Relaxed surfaces of Fe11Si5 (Pm-3m)

Miller indices refer to the conventional cell with roughly a = 5.5 Å. A slab's termination, or an adsorbate's site, needn't be the most stable one. Unless it was free, the lattice is the bulk crystal's, which may come from another functional.

A (110) slab with S added as an adsorbate (Fe66SSi30, net moment 136.5 μB), relaxed in r2SCAN with the first 48 atoms held:
97
Lattice="5.536 7.8291 0 -5.536 7.8291 0 0 0 23.9487" pbc="T T F"
Si 0 3.915 5.574
Si 0 11.744 5.574
Fe -1.38 1.985 5.697
Fe 1.38 1.985 5.697
Fe -1.38 5.844 5.697
Fe 1.38 5.844 5.697
Fe -1.38 9.814 5.697
Fe 1.38 9.814 5.697
Fe -1.38 13.674 5.697
Fe 1.38 13.674 5.697
Fe 0 0 5.842
Si -2.768 3.915 5.814
Si 2.768 3.915 5.814
Si -2.768 7.829 5.784
Fe 0 7.829 5.842
Si 2.768 7.829 5.784
Fe -1.322 3.915 7.696
Fe 1.322 3.915 7.696
Fe -2.768 5.861 7.73
Fe 2.768 5.861 7.73
Fe -2.768 9.797 7.73
Fe 2.768 9.797 7.73
Fe -1.322 11.744 7.696
Fe 1.322 11.744 7.696
Si 0 1.954 7.779
Si 0 5.876 7.779
Fe -4.172 7.829 7.769
Fe -1.364 7.829 7.769
Fe 1.364 7.829 7.769
Fe 4.172 7.829 7.769
Si 0 9.783 7.779
Si 0 13.705 7.779
Si 0 0 9.735
Fe -1.368 1.935 9.735
Fe 1.368 1.935 9.735
Si -2.768 3.915 9.735
Fe 0 3.915 9.735
Si 2.768 3.915 9.735
Fe -4.168 5.894 9.735
Fe -1.368 5.894 9.735
Fe 1.368 5.894 9.735
Fe 4.168 5.894 9.735
Si -2.768 7.829 9.735
Si 0 7.829 9.735
Si 2.768 7.829 9.735
Fe -1.368 9.764 9.735
Fe 1.368 9.764 9.735
Fe 0 11.744 9.735
Si 0.007 1.981 11.717
Fe -1.367 3.915 11.676
Fe 1.387 3.915 11.734
Si 0.007 5.848 11.717
Fe -2.768 5.899 11.705
Fe 2.768 5.884 11.749
Fe -4.187 7.829 11.733
Fe -1.349 7.829 11.733
Fe 1.349 7.829 11.733
Fe 4.187 7.829 11.733
Fe -2.768 9.774 11.749
Si -0.007 9.81 11.716
Fe 2.768 9.759 11.705
Fe -1.388 11.744 11.732
Fe 1.366 11.744 11.677
Si -0.007 13.677 11.716
Si -2.767 3.915 13.473
Si -0.013 3.915 13.542
Si 0.007 11.744 13.54
Fe -4.13 5.852 13.747
Fe -1.407 5.852 13.747
Fe 1.406 9.807 13.747
Fe 4.129 9.806 13.747
Si -2.766 11.744 13.68
Fe 0 0.001 13.75
Fe 1.334 2.01 13.804
Fe 1.334 5.819 13.804
Fe 0 7.828 13.75
Si 2.768 7.75 13.764
Si -2.768 7.908 13.764
Fe -1.334 9.836 13.801
Fe -1.334 13.651 13.801
Fe -1.459 3.915 15.463
Fe 1.456 11.744 15.46
Fe 1.044 3.915 15.738
Fe -2.769 6.034 15.738
Fe 2.767 9.625 15.738
Fe -1.044 11.744 15.738
Si -0.198 1.893 15.84
Fe 2.77 5.728 15.76
Si -0.198 5.936 15.84
Fe 1.375 7.692 15.812
Fe 4.161 7.693 15.812
Fe -4.161 7.966 15.812
Fe -1.375 7.965 15.812
Si 0.196 9.722 15.84
Fe -2.766 9.93 15.76
Si 0.196 13.766 15.84
S 2.767 3.915 17.261
